Relaxed structures: amorphous Si58B34Al8 oxide

A learned potential made each cell by melting and quenching, and DFT then relaxed it at 0 K.

A cell of the glass, with its volume free (Al3B11O63Si21), relaxed in r2SCAN+rVV10:
98
Lattice="11.0066 0 0 0 11.0066 0 0 0 11.0066" pbc="T T T"
O 4.598 6.49 0.229
O 9.213 10.791 0.287
O 6.061 2.596 0.47
O 8.103 4.176 0.53
O 10.724 4.471 0.698
Si 5.466 7.776 0.734
O 0.863 10.534 0.728
B 0.608 3.372 0.807
B 9.367 7.358 0.994
O 6.852 7.186 1.408
Si 9.324 4.546 1.496
O 9.353 8.56 1.56
O 0.435 2.424 1.731
Si 8.702 10.081 1.667
Si 5.44 2.829 1.94
O 8.933 6.229 1.862
O 4.537 8.43 1.897
O 7.138 9.988 2.048
B 1.351 10.738 1.981
O 3.986 2.155 2.081
B 7.524 6.382 2.234
O 2.701 10.932 2.165
O 5.201 4.372 2.347
O 9.355 3.855 2.906
O 9.272 10.936 2.907
O 6.454 2.151 3.042
Si 3.355 1.056 3.097
B 5.594 5.452 3.053
O 0.601 10.713 3.106
O 6.991 5.638 3.201
Al 10.788 2.947 3.301
B 10.451 0.379 3.436
O 4.712 6.361 3.506
Si 4.408 7.974 3.476
Al 6.907 9.639 3.751
O 4.647 0.482 3.941
O 1.053 3.934 3.987
O 2.921 8.155 4.133
O 10.457 1.496 4.186
O 2.408 1.695 4.239
O 5.504 8.812 4.28
O 8.291 8.755 4.258
Si 5.912 1.401 4.354
O 6.985 0.234 4.904
Si 1.979 3.097 4.968
O 10.563 9.697 5.395
O 3.383 3.776 5.465
O 5.652 2.419 5.556
Si 2.337 8.28 5.642
Si 9.162 8.894 5.57
O 1.157 7.242 6.029
O 1.829 9.788 6.003
O 9.505 7.418 6.109
B 0.534 10.191 6.221
O 1.125 2.836 6.338
Si 7.475 0.167 6.54
Si 4.517 3.186 6.454
O 10.714 5.11 6.533
O 3.615 8.006 6.606
O 8.295 9.812 6.635
Si 10.804 6.703 6.748
O 8.179 1.524 6.974
O 5.214 4.413 7.2
Si 0.272 3.802 7.303
O 0.179 10.962 7.287
O 6.131 0.074 7.431
O 3.933 2.073 7.472
O 7.773 4.143 7.516
B 4.191 8.009 7.803
B 5.107 10.285 7.776
B 3.261 0.982 7.918
O 5.347 8.898 7.933
Si 8.485 2.759 7.988
O 10.073 2.957 7.954
O 3.857 10.728 8.014
Si 6.457 4.932 8.098
O 6.488 6.523 8.129
O 10.741 7.067 8.332
B 0.742 0.564 8.38
O 1.997 1.088 8.373
O 1.184 4.342 8.503
O 3.802 7.308 8.87
Al 6.723 8.03 8.957
O 8.408 8.338 8.976
Si 9.88 7.908 9.415
O 10.999 0.703 9.522
O 7.946 2.42 9.499
O 3.61 4.644 9.53
O 6.328 4.454 9.647
O 10.781 9.17 9.838
Si 1.991 4.521 9.859
Si 3.576 6.212 10.04
O 1.978 6.089 10.439
Si 7.116 3.374 10.533
O 5.982 8.552 10.452
Si 10.696 10.576 10.632
O 9.704 6.968 10.771
O 1.649 3.371 10.924

A cell of the glass, with its volume free (Al3B13O66Si21), relaxed in r2SCAN+rVV10:
103
Lattice="11.2798 0 0 0 11.2798 0 0 0 11.2798" pbc="T T T"
Al 7.026 1.542 0.099
Si 5.508 5.25 0.064
O 5.061 9.496 0.177
O 1.859 2.211 0.262
Si 4.421 8.032 0.324
O 9.633 4.245 0.486
O 7.011 4.82 0.543
Si 9.834 0.228 0.572
O 8.413 0.894 0.84
B 0.801 6.869 0.824
O 4.286 4.884 1.073
O 5.965 2.38 1.169
B 1.274 2.261 1.502
O 0.279 5.785 1.468
O 1.236 7.918 1.588
O 4.239 0.814 1.667
Si 10.682 4.473 1.706
B 4.858 2.038 1.82
O 3.828 7.873 1.845
O 0.377 3.185 1.898
O 2.564 10.148 2.047
O 10.523 11.131 1.965
O 1.596 1.224 2.426
Si 2.461 8.563 2.413
Si 3.01 0.31 2.556
Si 4.454 4.493 2.631
O 4.218 2.893 2.716
O 5.966 4.933 3.016
O 9.839 4.64 3.07
Al 0.135 0.291 3.354
O 3.437 5.222 3.669
O 9.193 7.157 3.753
O 6.819 7.362 3.955
O 2.32 8.461 4.033
O 3.338 0.419 4.129
B 8.09 7.861 4.09
O 0.725 10.211 4.209
Si 9.358 5.597 4.259
Si 6.451 5.792 4.282
O 11.125 1.49 4.564
O 8.212 9.108 4.689
O 7.864 5.158 4.782
B 1.5 9.294 4.811
B 3.788 5.694 4.918
O 6.504 10.862 4.955
B 7.16 9.683 5.25
O 5.148 5.838 5.254
B 3.842 0.624 5.356
O 10.453 5.644 5.439
O 2.838 5.984 5.846
B 5.529 10.364 5.827
O 4.055 1.815 5.963
Si 11.201 1.467 6.146
O 4.301 10.758 6.055
O 1.543 9.172 6.185
O 6.238 9.194 6.283
O 9.825 0.723 6.692
O 1.339 0.833 6.756
O 0.003 2.949 6.823
Si 10.355 6.278 6.932
O 10.914 7.761 7.088
B 4.172 1.966 7.342
O 8.786 6.312 7.265
Si 3.382 6.261 7.377
O 4.195 7.62 7.407
Si 0.6 8.996 7.488
O 4.188 4.893 7.665
O 5.239 2.601 7.903
O 6.847 4.649 7.906
Al 5.645 8.366 7.881
B 1.917 1.036 7.986
O 11.116 5.297 7.959
O 11 10.257 7.964
Si 9.676 11.166 8.083
O 3.197 1.483 8.159
Si 10.969 3.727 8.193
Si 5.391 4.143 8.379
Si 7.683 5.97 8.376
O 6.744 7.231 8.513
O 9.414 3.41 8.566
O 2.262 6.286 8.554
O 8.579 10.066 8.597
O 1.455 8.704 8.823
O 5.436 9.756 8.84
O 9.144 1.107 9.104
O 1.222 0.849 9.162
B 8.857 2.407 9.265
O 0.548 3.281 9.494
Si 1.957 7.428 9.663
O 8.419 5.57 9.785
O 5.254 4.43 9.973
B 8.584 9.915 10.002
Si 0.811 1.901 10.317
O 7.95 2.861 10.292
Si 5.989 10.162 10.284
O 6.147 0.47 10.389
O 3.246 7.846 10.519
O 7.462 9.481 10.603
O 0.863 6.872 10.736
O 9.694 10.281 10.746
Si 8.282 4.449 10.925
O 10.816 1.339 11.114
O 5.504 6.865 11.275

A cell of the glass, with its volume free (Al3B11O63Si21), relaxed in r2SCAN+rVV10:
98
Lattice="11.315 0 0 0 11.315 0 0 0 11.315" pbc="T T T"
O 11.048 8.433 0.208
O 4.876 8.757 0.211
O 5.877 5.133 0.286
Al 3.269 9.302 0.253
O 1.164 6.258 0.573
O 7.28 7.67 0.56
B 9.459 0.861 0.715
O 10.661 0.238 0.877
Si 8.501 6.758 1.076
Si 6.021 8.421 1.262
B 10.439 8.542 1.437
O 6.86 3.053 1.545
Si 6.557 4.632 1.673
O 8.814 1.284 1.847
O 2.552 9.356 1.793
O 7.944 5.47 1.891
O 9.561 7.618 1.929
O 6.672 9.788 1.86
O 3.348 5.951 1.969
B 11.029 10.905 2.034
Si 1.746 6.127 2.093
O 10.695 9.608 2.216
O 5.442 7.498 2.471
Si 7.55 2.011 2.552
O 1.009 4.839 2.716
O 5.56 4.908 2.896
O 1.527 7.52 2.932
B 2.271 8.697 2.942
O 6.529 0.857 3.025
Si 4.588 6.211 2.992
O 0.351 0.207 3.073
Si 6.626 10.569 3.263
O 10.685 2.906 3.741
O 8.087 2.874 3.837
O 1.953 2.678 3.927
Si 0.756 3.793 3.925
O 5.307 10.058 4.025
O 7.988 10.243 4.077
O 2.725 9.204 4.151
B 0.215 11.187 4.406
O 3.414 0.456 4.499
O 4.06 6.395 4.471
Si 9.433 2.514 4.656
Si 3.862 10.234 4.702
O 10.609 10.257 4.844
Si 2.274 1.498 4.991
O 9.194 1.001 5.169
Si 9.085 10.688 5.171
O 0.953 0.573 5.308
O 0.566 4.606 5.268
O 9.675 3.264 6.143
Al 4.313 6.083 6.125
O 4.133 9.875 6.28
O 2.694 2.176 6.367
O 8.586 10.094 6.576
O 3.93 4.542 6.728
O 5.868 6.612 6.676
Al 11.142 4.61 6.815
O 3.393 7.664 6.864
O 1.027 7.397 7.02
B 4.301 8.816 7.083
O 10.203 6.026 7.229
Si 3.65 3.08 7.301
O 5.036 2.206 7.433
B 2.131 8.041 7.357
Si 9.063 2.791 7.616
O 7.512 3.176 7.596
O 1.221 4.389 7.82
Si 10.976 7.217 7.932
Si 6.244 7.371 8.025
O 7.714 8.02 8.046
Si 8.722 9.264 7.956
O 10.208 8.636 8.062
O 5.201 8.669 8.077
O 9.233 1.285 8.166
O 2.147 9.139 8.194
Si 6.241 2.538 8.429
O 10.16 3.663 8.447
O 2.927 3.074 8.771
B 1.648 3.546 8.776
O 6.833 1.22 9.186
O 8.413 10.313 9.162
O 6.084 6.374 9.298
Si 8.33 0.595 9.357
O 5.681 3.701 9.405
O 0.189 6.82 9.431
B 2.367 9.331 9.514
B 10.822 3.573 9.705
O 0.774 3.132 9.783
O 7.948 4.548 10.081
Si 6.369 4.994 10.071
O 2.911 10.342 10.176
O 2.137 8.215 10.45
B 9.118 4.929 10.641
O 8.909 1.03 10.793
O 10.151 4.034 10.778
Si 0.732 7.373 10.829
O 9.306 6.193 11.103
